Relaxed structures from a DFT study of interstitial H in amorphous InGaZnO4

They can include metastable forms and reference structures, such as a clean host or a free molecule. Learned potentials proposed many of the starting structures, and made any amorphous part.

A periodic cell (Ga24HIn24O96Zn24, charge +1), relaxed in r2SCAN:
169
Lattice="12.9318 0 0 0 12.9318 0 0 0 12.9318" pbc="T T T"
O 10.528 7.85 0.024
O 11.117 1.633 0.078
In 7.761 3.513 0.145
O 4.601 8.628 0.173
Zn 2.743 9.085 0.232
O 0.116 6.277 0.35
Zn 11.091 6.073 0.391
In 6.39 7.166 0.363
O 7.938 1.397 0.498
O 1.648 11.892 0.481
O 2.529 1.585 0.594
Ga 3.304 5.472 0.689
O 7.786 5.576 0.687
O 5.013 0.936 0.821
Ga 1.394 2.993 0.863
O 1.079 9.168 1.031
Ga 0.229 10.845 1.037
In 5.609 10.217 1.141
O 4.943 5.853 1.325
In 11.006 3.261 1.51
Ga 0.526 7.532 1.623
Ga 8.683 11.585 1.561
Zn 2.736 12.83 1.727
O 2.284 4.317 1.79
Zn 10.412 8.633 1.767
O 6.814 8.663 1.899
O 6.855 11.817 1.922
O 0.01 2.639 1.982
O 8.936 3.366 1.998
O 10.853 5.341 2.238
O 4.082 11.312 2.304
O 9.527 10.197 2.438
In 8.734 5.472 2.534
O 1.949 6.704 2.452
O 9.638 12.878 2.497
In 8.404 1.52 2.8
O 12.169 8.111 2.824
O 12.606 11.069 2.766
In 5.318 0.15 2.902
Zn 5.349 5.415 3.086
O 9.373 7.453 3.115
O 6.431 1.865 3.219
Ga 1.478 5.018 3.347
O 3.121 0.805 3.354
Zn 10.892 11.685 3.449
In 7.999 8.991 3.561
Ga 12.915 2.361 3.835
O 11.12 2.735 3.849
O 7.14 5.059 3.848
O 2.409 9.131 3.769
Zn 0.408 9.614 3.806
Ga 2.919 7.41 3.876
Ga 3.675 10.495 3.938
Zn 3.282 2.643 3.96
In 11.159 6.582 3.988
O 4.69 7.018 4.031
O 1.497 3.343 4.214
O 4.556 3.985 4.225
O 12.852 5.446 4.379
O 5.3 9.764 4.373
O 0.288 0.736 4.613
In 6.43 3.186 4.834
Ga 2.042 0.263 4.909
O 2.395 5.869 4.875
O 8.517 2.275 5.006
O 9.52 5.2 4.98
O 5.434 12.525 4.951
O 2.639 11.487 5.078
Ga 10.029 3.354 5.156
O 8.237 10.252 5.167
O 7.241 7.617 5.264
O 10.73 11.967 5.349
Ga 5.425 8.212 5.358
Ga 7.653 5.794 5.583
Zn 6.476 11.037 5.616
Zn 4.24 5.547 5.724
O 0.298 9.539 5.707
O 3.076 1.524 5.834
Ga 0.927 5.319 5.974
O 11.228 7.298 6.016
Zn 12.156 12.897 6.208
O 6.164 4.869 6.324
Ga 9.408 11.183 6.382
In 4.81 0.592 6.639
O 4.337 7.408 6.606
H 10.238 8.637 6.577
Zn 1.599 10.724 6.573
Zn 8.071 1.276 6.659
O 6.256 2.151 6.699
Ga 12.783 8.116 6.703
O 0.559 3.722 6.792
O 7.811 12.242 6.796
O 10.488 3.533 6.908
O 6.024 9.521 6.963
O 1.02 12.589 6.971
In 10.386 5.662 7.119
O 3.363 4.549 7.219
O 0.889 6.643 7.236
In 7.808 8.422 7.249
O 9.745 9.259 7.168
In 2.302 2.714 7.335
O 8.415 6.24 7.306
In 5.284 3.752 7.982
O 11.741 1.007 8.069
In 4.256 8.901 8.069
O 2.515 10.012 8.06
O 10.185 11.582 8.096
O 4.101 1.945 8.334
In 12.098 3.202 8.302
O 12.474 8.63 8.437
O 5.138 12.403 8.356
O 8.536 1.164 8.65
Zn 2.802 5.835 8.631
O 11.557 5.286 8.741
Zn 11.049 9.962 8.843
In 7.156 12.32 8.846
Ga 10.215 0.315 8.904
In 0.661 0.095 8.962
O 1.217 2.289 9.088
Zn 12.795 6.66 9.145
O 7.319 7.795 9.146
Zn 7.752 5.895 9.284
O 3.032 7.573 9.299
O 6.677 4.19 9.521
In 1.288 9.397 9.642
Ga 4.424 0.691 9.722
O 3.991 4.466 9.729
O 12.892 11.122 9.672
O 7.74 10.7 9.907
Zn 7.494 2.35 10.002
O 5.102 9.354 10.009
O 11.263 2.955 10.21
O 1.274 5.389 10.165
O 3.017 12.365 10.183
O 6.292 0.758 10.448
Ga 6.905 9.121 10.361
O 9.274 5.87 10.504
In 2.265 3.51 10.616
O 10.25 9.334 10.553
O 10.24 12.754 10.7
Ga 10.076 4.26 10.918
O 0.192 7.869 10.853
Zn 4.088 10.85 10.913
Ga 5.319 4.598 11.008
O 0.17 0.605 11.064
O 3.586 1.766 11.108
In 4.052 7.776 11.101
Zn 9.256 10.887 11.139
Zn 11.96 11.9 11.247
O 8.736 3.002 11.29
O 2.637 9.57 11.274
O 5.57 6.353 11.424
Zn 9.244 7.646 11.377
Ga 12.165 2.191 11.624
Ga 1.03 6.441 11.683
Zn 11.74 8.919 11.786
In 2.095 0.297 11.859
O 7.542 8.446 11.943
O 0.723 3.196 12.089
O 5.892 3.263 12.163
Zn 9.516 0.83 12.338
O 5.4 11.296 12.263
O 3.45 4.05 12.408
O 2.659 6.807 12.48
In 6.558 0.038 12.582
O 10.82 4.372 12.591
O 11.885 10.665 12.684
O 8.595 11.848 12.673
Ga 4.297 2.35 12.789

A periodic cell (Ga24HIn24O96Zn24, charge +1), relaxed in HSE06:
169
Lattice="12.9318 0 0 0 12.9318 0 0 0 12.9318" pbc="T T T"
O 10.533 7.846 0.017
O 11.103 1.649 0.063
In 7.74 3.503 0.152
O 4.619 8.626 0.165
Zn 2.749 9.06 0.212
O 0.128 6.333 0.332
Zn 11.121 6.076 0.404
In 6.381 7.158 0.366
O 7.908 1.395 0.503
O 1.678 11.913 0.471
O 2.511 1.607 0.566
Ga 3.308 5.467 0.678
O 7.757 5.556 0.704
O 4.964 0.909 0.825
Ga 1.378 3.006 0.854
Ga 0.27 10.864 1.037
O 1.117 9.187 1.071
In 5.615 10.2 1.163
O 4.931 5.862 1.334
In 10.996 3.266 1.501
Ga 0.538 7.554 1.632
Ga 8.669 11.587 1.572
Zn 2.849 12.856 1.661
O 2.246 4.347 1.77
Zn 10.415 8.63 1.762
O 6.811 8.655 1.914
O 6.85 11.809 1.939
O 12.923 2.641 1.964
O 8.936 3.357 1.987
O 10.839 5.339 2.243
O 4.105 11.296 2.328
O 9.52 10.195 2.422
In 8.731 5.468 2.526
O 1.93 6.713 2.485
O 9.621 12.885 2.494
In 8.408 1.528 2.803
O 12.162 8.109 2.819
O 12.605 11.073 2.752
In 5.34 0.125 2.94
Zn 5.353 5.421 3.091
O 9.37 7.445 3.108
O 6.445 1.835 3.241
O 3.156 0.814 3.338
Ga 1.466 5.024 3.352
Zn 10.887 11.685 3.431
In 8.013 8.983 3.556
Ga 12.908 2.35 3.81
O 11.119 2.733 3.848
O 7.151 5.053 3.843
O 2.406 9.12 3.81
Zn 0.408 9.629 3.808
Ga 2.911 7.4 3.901
Zn 3.276 2.654 3.966
In 11.156 6.586 3.981
O 4.68 7.006 4.05
Ga 3.663 10.487 3.954
O 1.484 3.338 4.181
O 4.572 3.976 4.221
O 12.844 5.456 4.385
O 5.275 9.755 4.406
O 0.306 0.736 4.593
In 6.436 3.187 4.827
Ga 2.063 0.273 4.854
O 2.39 5.852 4.886
O 8.521 2.281 5.008
O 9.521 5.203 4.978
O 5.423 12.514 4.976
O 8.229 10.273 5.124
O 2.624 11.498 5.072
Ga 10.03 3.36 5.15
O 7.245 7.611 5.271
O 10.715 11.964 5.333
Ga 5.43 8.2 5.365
Ga 7.661 5.788 5.579
Zn 6.468 11.016 5.63
Zn 4.248 5.539 5.731
O 0.278 9.569 5.706
O 3.059 1.517 5.841
Ga 0.911 5.342 5.98
O 11.207 7.319 6
Zn 12.161 12.872 6.172
O 6.187 4.847 6.319
Ga 9.396 11.177 6.362
In 4.797 0.598 6.64
O 4.357 7.398 6.616
H 10.206 8.636 6.558
Zn 1.596 10.741 6.585
Zn 8.048 1.26 6.651
O 6.244 2.144 6.678
Ga 12.755 8.15 6.694
O 0.587 3.748 6.812
O 7.814 12.227 6.805
O 10.508 3.559 6.89
O 6.031 9.497 6.981
O 0.978 12.582 6.996
In 10.39 5.677 7.101
O 9.703 9.255 7.139
O 3.401 4.528 7.229
O 0.865 6.686 7.205
In 2.31 2.717 7.341
O 8.422 6.23 7.304
In 7.794 8.389 7.261
In 5.298 3.729 7.975
O 11.698 1.038 8.078
In 4.255 8.88 8.075
O 2.513 9.972 8.051
O 10.194 11.575 8.075
O 4.105 1.938 8.331
In 12.089 3.233 8.293
O 5.151 12.422 8.344
O 12.466 8.665 8.429
O 8.514 1.14 8.656
O 11.58 5.314 8.695
Zn 2.865 5.802 8.666
Zn 11.008 9.942 8.833
In 7.145 12.309 8.845
In 0.572 0.141 8.945
Ga 10.193 0.297 8.899
O 1.209 2.295 9.075
Zn 12.833 6.673 9.113
O 7.347 7.785 9.16
Zn 7.765 5.877 9.288
O 3.089 7.542 9.3
O 6.664 4.175 9.518
In 1.285 9.442 9.645
Ga 4.432 0.69 9.729
O 3.987 4.429 9.739
O 12.926 11.16 9.689
O 7.725 10.704 9.914
Zn 7.491 2.336 10.018
O 5.117 9.336 10.007
O 11.266 2.997 10.207
O 1.291 5.4 10.172
O 3.099 12.349 10.25
Ga 6.913 9.111 10.365
O 6.283 0.746 10.466
O 9.287 5.863 10.502
In 2.25 3.51 10.622
O 10.244 9.346 10.561
O 10.241 12.742 10.695
O 0.211 7.893 10.828
Ga 10.064 4.259 10.945
Ga 5.309 4.58 11.012
Zn 4.126 10.823 10.95
O 0.168 0.631 11.059
O 3.562 1.78 11.095
In 4.071 7.769 11.1
Zn 9.241 10.901 11.138
O 8.717 3.018 11.305
O 2.653 9.546 11.259
Zn 11.968 11.909 11.251
O 5.557 6.331 11.437
Zn 9.245 7.642 11.382
Ga 12.155 2.212 11.616
Ga 1.046 6.475 11.669
In 2.086 0.301 11.836
Zn 11.74 8.923 11.782
O 7.535 8.422 11.943
O 0.711 3.211 12.083
O 5.875 3.255 12.179
O 5.44 11.272 12.3
Zn 9.514 0.802 12.37
O 3.445 4.05 12.406
O 2.669 6.815 12.482
In 6.538 0.036 12.604
O 10.826 4.379 12.602
O 11.937 10.664 12.678
O 8.6 11.859 12.689
Ga 4.274 2.341 12.777

A periodic cell (Ga24HIn24O96Zn24, charge +1), relaxed in r2SCAN:
169
Lattice="12.9318 0 0 0 12.9318 0 0 0 12.9318" pbc="T T T"
O 11.097 1.594 0.101
Zn 2.739 9.949 0.128
In 7.769 3.454 0.157
O 4.552 9.182 0.161
O 0.211 6.289 0.345
In 6.531 7.085 0.312
Zn 11.206 6.028 0.392
O 7.895 1.338 0.486
O 1.712 11.757 0.469
O 2.492 1.492 0.625
Ga 3.314 5.484 0.741
O 7.876 5.513 0.674
O 5.053 0.959 0.857
Ga 1.482 3.018 0.859
O 1.149 9.214 0.943
Ga 0.151 10.788 1.043
O 4.983 5.901 1.292
In 11.05 3.214 1.515
Ga 8.574 11.483 1.531
Ga 0.696 7.578 1.569
Zn 10.51 8.596 1.703
O 6.701 11.667 1.837
Zn 2.557 12.855 1.835
O 2.356 4.293 1.895
In 5.505 9.882 1.875
O 0.077 2.626 1.977
O 8.958 3.302 1.991
O 6.911 8.39 1.992
O 10.913 5.276 2.22
O 9.529 10.12 2.333
O 3.928 11.32 2.381
In 8.792 5.401 2.548
O 2.026 6.69 2.472
O 9.522 12.769 2.478
In 8.398 1.478 2.802
O 12.269 8.105 2.765
O 12.564 11.062 2.769
In 5.225 0.137 2.906
Zn 5.368 5.408 3.058
O 9.5 7.384 3.053
O 6.426 1.777 3.263
Ga 1.529 4.981 3.412
O 3.062 0.762 3.452
Zn 10.83 11.673 3.461
In 8.193 8.882 3.597
Ga 0.012 2.326 3.823
O 11.136 2.69 3.815
O 7.144 5.014 3.81
In 11.259 6.548 3.923
Ga 2.926 7.412 3.928
O 2.357 9.126 3.868
Zn 0.355 9.603 3.85
Zn 3.278 2.605 4.017
O 4.707 7.023 3.96
Ga 3.565 10.539 4.047
O 5.241 9.71 4.124
O 4.565 3.965 4.226
O 1.505 3.3 4.284
O 12.903 5.412 4.389
O 0.244 0.71 4.641
In 6.441 3.151 4.828
O 9.515 5.143 4.917
O 2.42 5.866 4.924
O 8.537 2.234 4.999
O 8.226 10.362 4.987
O 5.366 12.447 4.963
Ga 1.954 0.248 5.119
Ga 10.056 3.314 5.131
O 7.29 7.576 5.21
Ga 5.477 8.205 5.265
O 2.675 11.5 5.269
O 10.675 11.982 5.347
Ga 7.701 5.746 5.55
Zn 6.52 11.048 5.582
Zn 4.272 5.502 5.719
O 0.261 9.611 5.761
O 3.078 1.52 5.919
O 11.277 7.183 5.932
Ga 0.914 5.434 6.026
O 6.221 4.825 6.31
Zn 12.088 12.862 6.277
Ga 9.401 11.118 6.406
O 4.327 7.388 6.477
Zn 8.094 1.219 6.64
In 4.805 0.534 6.679
O 6.269 2.085 6.684
Ga 12.614 8.19 6.706
Zn 1.596 10.687 6.702
O 5.995 9.456 6.782
O 7.772 12.197 6.829
O 10.563 3.529 6.865
O 0.634 3.849 6.889
O 1.007 12.588 6.955
In 10.434 5.647 7.079
O 0.849 6.784 7.243
In 7.867 8.407 7.189
O 9.616 9.39 7.162
O 3.483 4.58 7.297
O 8.458 6.207 7.274
In 2.355 2.796 7.376
In 5.368 3.725 7.985
In 4.304 8.715 8.04
O 11.799 1.044 8.104
O 10.255 11.668 8.084
O 2.658 10.057 8.185
O 4.172 1.969 8.348
In 12.136 3.219 8.326
O 12.369 8.68 8.453
O 5.094 12.349 8.461
O 8.564 1.173 8.635
Zn 10.772 9.855 8.732
O 11.549 5.285 8.758
Zn 2.92 5.769 8.803
Ga 10.263 0.352 8.933
In 7.171 12.331 8.88
In 0.766 0.141 8.988
O 7.205 7.754 9.042
O 1.259 2.339 9.111
Zn 12.845 6.631 9.104
Zn 7.825 5.908 9.215
O 3.117 7.534 9.366
O 6.724 4.225 9.532
In 1.176 9.409 9.603
O 0.04 11.194 9.684
Ga 4.456 0.775 9.757
O 4.029 4.396 9.836
O 5.108 9.378 9.945
O 7.716 10.683 9.922
O 2.78 12.61 9.918
Zn 7.558 2.351 9.981
Zn 3.825 10.937 9.999
O 11.27 2.927 10.223
O 1.319 5.374 10.165
Ga 6.907 9.068 10.297
O 6.335 0.814 10.437
O 9.27 5.848 10.51
O 10.216 9.309 10.555
In 2.268 3.483 10.684
O 10.212 12.747 10.732
O 0.219 7.845 10.817
Ga 10.101 4.248 10.929
Ga 5.422 4.693 10.988
O 0.191 0.617 11.127
O 2.618 9.741 11.121
Zn 9.247 10.877 11.137
O 3.639 1.723 11.184
In 3.994 7.988 11.248
Zn 11.973 11.907 11.204
O 8.758 2.982 11.307
O 5.527 6.462 11.443
Zn 9.29 7.616 11.373
Ga 12.168 2.18 11.665
Ga 1.108 6.457 11.67
Zn 11.754 8.902 11.73
O 4.906 11.689 11.776
In 2.143 0.242 11.858
O 7.565 8.414 11.888
O 0.709 3.206 12.122
O 5.862 3.38 12.223
H 4.939 10.793 12.174
Zn 9.48 0.833 12.331
O 2.731 6.784 12.476
O 3.304 3.947 12.565
O 10.873 4.338 12.584
O 11.856 10.653 12.647
O 8.449 11.783 12.646
In 6.488 12.882 12.587
Ga 4.329 2.361 12.833
O 10.593 7.789 12.909

A periodic cell (Ga24HIn24O96Zn24, charge +1), relaxed in HSE06:
169
Lattice="12.9318 0 0 0 12.9318 0 0 0 12.9318" pbc="T T T"
O 11.092 1.61 0.089
Zn 2.735 9.946 0.117
In 7.769 3.451 0.15
O 4.552 9.197 0.161
O 0.216 6.34 0.33
In 6.533 7.074 0.317
Zn 11.225 6.032 0.402
O 7.886 1.343 0.478
O 1.722 11.772 0.456
O 2.489 1.499 0.622
Ga 3.327 5.474 0.719
O 7.861 5.5 0.689
O 5.047 0.953 0.861
Ga 1.479 3.022 0.859
O 1.164 9.234 0.98
Ga 0.165 10.805 1.042
O 4.978 5.908 1.297
In 11.05 3.221 1.507
Ga 8.553 11.477 1.543
Ga 0.696 7.596 1.581
Zn 10.495 8.589 1.707
O 6.689 11.654 1.842
Zn 2.591 12.864 1.824
O 2.314 4.335 1.867
In 5.495 9.877 1.877
O 0.066 2.619 1.962
O 8.963 3.295 1.978
O 6.896 8.39 1.992
O 10.902 5.277 2.225
O 9.501 10.11 2.325
O 3.937 11.321 2.397
In 8.792 5.393 2.545
O 1.994 6.71 2.514
O 9.5 12.771 2.475
In 8.398 1.485 2.794
O 12.253 8.105 2.762
O 12.556 11.069 2.758
In 5.231 0.125 2.924
Zn 5.366 5.411 3.063
O 9.487 7.374 3.06
O 6.439 1.747 3.281
Ga 1.516 4.997 3.411
O 3.08 0.764 3.46
Zn 10.827 11.693 3.456
In 8.183 8.871 3.591
Ga 0.008 2.32 3.806
O 11.137 2.691 3.805
O 7.151 5.006 3.804
Zn 0.349 9.611 3.847
In 11.255 6.553 3.92
O 2.357 9.125 3.896
Zn 3.267 2.609 4.036
O 4.692 7.007 3.983
Ga 2.915 7.41 3.959
O 5.226 9.696 4.122
Ga 3.559 10.536 4.054
O 4.576 3.951 4.222
O 1.493 3.306 4.252
O 12.893 5.418 4.396
O 0.253 0.719 4.644
In 6.446 3.151 4.815
O 9.51 5.137 4.913
O 2.411 5.853 4.936
O 8.542 2.236 4.992
O 8.22 10.347 4.974
O 5.363 12.438 4.977
Ga 1.957 0.253 5.122
Ga 10.057 3.314 5.119
O 7.281 7.568 5.212
Ga 5.47 8.203 5.27
O 2.664 11.505 5.263
O 10.668 11.982 5.345
Ga 7.704 5.742 5.543
Zn 6.521 11.036 5.591
Zn 4.272 5.506 5.724
O 0.246 9.608 5.755
O 3.07 1.519 5.939
O 11.267 7.182 5.923
Ga 0.903 5.429 6.028
O 6.234 4.814 6.3
Zn 12.085 12.858 6.281
Ga 9.397 11.112 6.398
O 4.309 7.406 6.474
Zn 8.085 1.208 6.63
In 4.807 0.545 6.672
O 6.267 2.086 6.663
Ga 12.601 8.192 6.701
Zn 1.586 10.686 6.692
O 10.584 3.538 6.842
O 5.992 9.439 6.786
O 7.779 12.187 6.833
O 0.66 3.848 6.905
O 1 12.589 6.963
In 10.434 5.646 7.062
O 0.831 6.79 7.226
In 7.855 8.394 7.182
O 9.583 9.392 7.16
O 3.516 4.569 7.309
O 8.465 6.202 7.264
In 2.375 2.803 7.396
In 5.387 3.717 7.968
In 4.286 8.718 8.04
O 11.794 1.052 8.122
O 10.271 11.661 8.069
O 2.634 10.025 8.175
O 4.192 1.977 8.346
In 12.132 3.225 8.315
O 12.369 8.696 8.444
O 5.107 12.376 8.444
O 8.56 1.151 8.637
O 11.562 5.291 8.717
Zn 10.745 9.833 8.722
Zn 2.948 5.752 8.828
Ga 10.262 0.333 8.93
In 7.163 12.329 8.875
In 0.775 0.151 8.984
O 7.233 7.76 9.043
O 1.278 2.335 9.112
Zn 12.857 6.63 9.091
Zn 7.84 5.907 9.211
O 3.168 7.513 9.371
O 6.711 4.225 9.518
In 1.166 9.431 9.6
O 0.073 11.218 9.69
Ga 4.457 0.78 9.753
O 4.022 4.375 9.854
O 5.11 9.369 9.935
O 7.701 10.694 9.924
O 2.798 12.606 9.94
Zn 7.564 2.339 9.988
Zn 3.837 10.93 10.059
O 11.284 2.964 10.221
O 1.328 5.382 10.178
Ga 6.907 9.07 10.29
O 6.331 0.808 10.441
O 9.29 5.854 10.499
O 10.209 9.318 10.558
In 2.264 3.487 10.694
O 10.217 12.734 10.729
O 0.226 7.862 10.799
Ga 10.102 4.258 10.941
Ga 5.424 4.684 10.982
O 0.192 0.633 11.12
O 2.619 9.713 11.114
Zn 9.232 10.889 11.13
O 3.634 1.72 11.185
In 4.01 7.982 11.247
Zn 11.985 11.913 11.197
O 8.745 3.018 11.301
Zn 9.284 7.623 11.374
O 5.521 6.446 11.461
Ga 12.164 2.193 11.655
Ga 1.12 6.488 11.662
Zn 11.744 8.903 11.73
O 4.956 11.656 11.786
In 2.125 0.267 11.855
O 7.546 8.397 11.881
O 0.715 3.198 12.12
O 5.862 3.384 12.229
H 4.972 10.772 12.204
Zn 9.492 0.784 12.373
O 2.742 6.785 12.473
O 3.308 3.933 12.571
O 10.882 4.345 12.591
O 11.888 10.656 12.638
In 6.484 12.887 12.595
O 8.45 11.796 12.66
Ga 4.333 2.353 12.825
O 10.587 7.788 12.909

A periodic cell (Ga24HIn24O96Zn24, charge +1), relaxed in r2SCAN:
169
Lattice="12.9318 0 0 0 12.9318 0 0 0 12.9318" pbc="T T T"
O 10.456 7.771 0.012
O 11.096 1.617 0.101
In 7.783 3.551 0.108
Zn 2.736 9.701 0.222
O 0.15 6.253 0.343
O 4.463 8.716 0.255
Zn 11.172 6.037 0.429
In 6.214 7.213 0.449
O 7.91 1.435 0.51
O 1.789 11.666 0.461
O 2.438 1.443 0.613
O 7.87 5.729 0.554
Ga 1.451 2.974 0.848
Ga 3.25 5.429 0.755
O 5.027 0.988 0.852
O 1.115 9.165 1.028
Ga 0.187 10.789 1.022
In 5.601 10.261 1.142
O 4.922 5.785 1.351
In 11.005 3.24 1.523
Ga 8.676 11.617 1.535
Ga 0.609 7.532 1.583
Zn 10.444 8.65 1.73
Zn 2.668 12.793 1.786
O 2.315 4.241 1.911
O 6.752 8.681 1.934
O 6.838 11.853 1.903
O 0.035 2.675 1.981
O 8.895 3.418 1.97
O 10.854 5.332 2.257
O 4.062 11.317 2.32
O 1.982 6.652 2.442
O 9.523 10.206 2.368
In 8.73 5.514 2.492
O 9.615 12.904 2.486
O 12.61 11.093 2.749
In 8.364 1.546 2.752
O 12.199 8.102 2.767
In 5.276 0.177 2.92
Zn 5.313 5.392 3.132
O 9.382 7.476 3.084
O 6.407 1.88 3.237
O 3.084 0.804 3.389
Ga 1.462 4.992 3.395
Zn 10.904 11.743 3.421
In 8.015 9.016 3.536
Ga 12.911 2.346 3.818
O 11.104 2.724 3.81
O 7.142 5.087 3.812
O 2.396 9.113 3.773
Zn 0.406 9.618 3.782
Ga 2.923 7.399 3.866
Ga 3.658 10.483 3.949
Zn 3.246 2.647 3.984
In 11.171 6.606 3.962
O 4.694 7.022 4.043
O 1.459 3.336 4.308
O 4.539 3.978 4.284
O 12.843 5.46 4.407
O 5.278 9.766 4.398
O 0.263 0.727 4.606
In 6.439 3.2 4.842
O 2.393 5.877 4.902
Ga 2.006 0.257 4.987
O 8.512 2.287 4.995
O 9.519 5.207 4.965
O 5.416 12.535 4.956
Ga 10.029 3.357 5.127
O 8.224 10.339 5.075
O 2.624 11.479 5.073
O 7.269 7.639 5.263
O 10.726 12.002 5.313
Ga 5.443 8.213 5.372
Ga 7.678 5.812 5.56
Zn 6.458 11.037 5.607
O 0.275 9.565 5.684
Zn 4.239 5.553 5.759
O 3.072 1.525 5.871
Ga 0.923 5.341 6
O 11.203 7.327 5.984
Zn 12.14 12.909 6.223
O 6.21 4.872 6.318
Ga 9.39 11.218 6.324
H 10.205 8.688 6.518
Zn 8.065 1.269 6.636
O 4.393 7.381 6.636
Zn 1.609 10.704 6.572
In 4.815 0.593 6.652
O 6.259 2.155 6.704
Ga 12.756 8.143 6.679
O 7.783 12.242 6.788
O 10.543 3.54 6.864
O 0.598 3.776 6.881
O 1.04 12.594 6.935
O 6.038 9.519 6.974
In 10.424 5.662 7.076
O 9.714 9.316 7.104
O 0.831 6.67 7.24
O 3.407 4.567 7.28
O 8.454 6.253 7.296
In 7.814 8.423 7.273
In 2.328 2.737 7.367
In 5.311 3.751 7.98
O 2.541 9.973 8.038
O 10.192 11.659 8.016
O 11.78 1.029 8.06
In 4.279 8.851 8.107
In 12.11 3.207 8.322
O 4.128 1.963 8.354
O 12.455 8.654 8.409
O 5.151 12.408 8.376
O 8.536 1.176 8.618
Zn 2.83 5.799 8.749
Zn 11.12 10.085 8.748
O 11.495 5.279 8.776
In 7.174 12.296 8.844
Ga 10.235 0.358 8.884
In 0.731 0.097 8.958
O 1.249 2.258 9.112
Zn 12.765 6.652 9.125
O 7.291 7.753 9.144
Zn 7.826 5.889 9.22
O 3.012 7.57 9.35
O 6.701 4.199 9.516
In 1.272 9.367 9.603
O 0.014 11.138 9.586
Ga 4.445 0.712 9.731
O 3.998 4.439 9.813
O 7.7 10.668 9.93
Zn 7.505 2.332 9.959
O 5.119 9.319 10.045
O 1.263 5.331 10.138
O 2.998 12.391 10.116
O 11.303 2.901 10.236
Ga 6.934 9.048 10.394
O 6.309 0.766 10.454
O 10.418 9.661 10.474
O 9.178 5.717 10.588
In 2.261 3.466 10.664
O 10.252 12.822 10.677
O 0.166 7.825 10.826
Zn 4.127 10.879 10.774
Ga 10.099 4.161 10.926
Ga 5.407 4.677 10.966
O 0.186 0.508 11.098
O 3.615 1.73 11.148
Zn 9.225 10.933 11.139
In 3.95 7.848 11.213
O 2.622 9.646 11.218
Zn 11.901 11.767 11.154
O 8.754 2.882 11.291
O 5.512 6.417 11.469
Ga 12.191 2.073 11.646
Ga 1.034 6.41 11.651
Zn 11.595 8.829 11.704
In 2.121 0.208 11.867
Zn 8.866 7.049 11.963
O 7.474 8.404 12.024
O 0.688 3.158 12.102
O 5.869 3.38 12.203
Zn 9.476 0.913 12.268
O 5.289 11.363 12.272
O 2.662 6.67 12.448
In 6.54 0.054 12.592
O 3.273 3.907 12.568
O 10.712 4.369 12.636
O 8.542 11.895 12.648
O 11.873 10.606 12.671
Ga 4.318 2.356 12.801
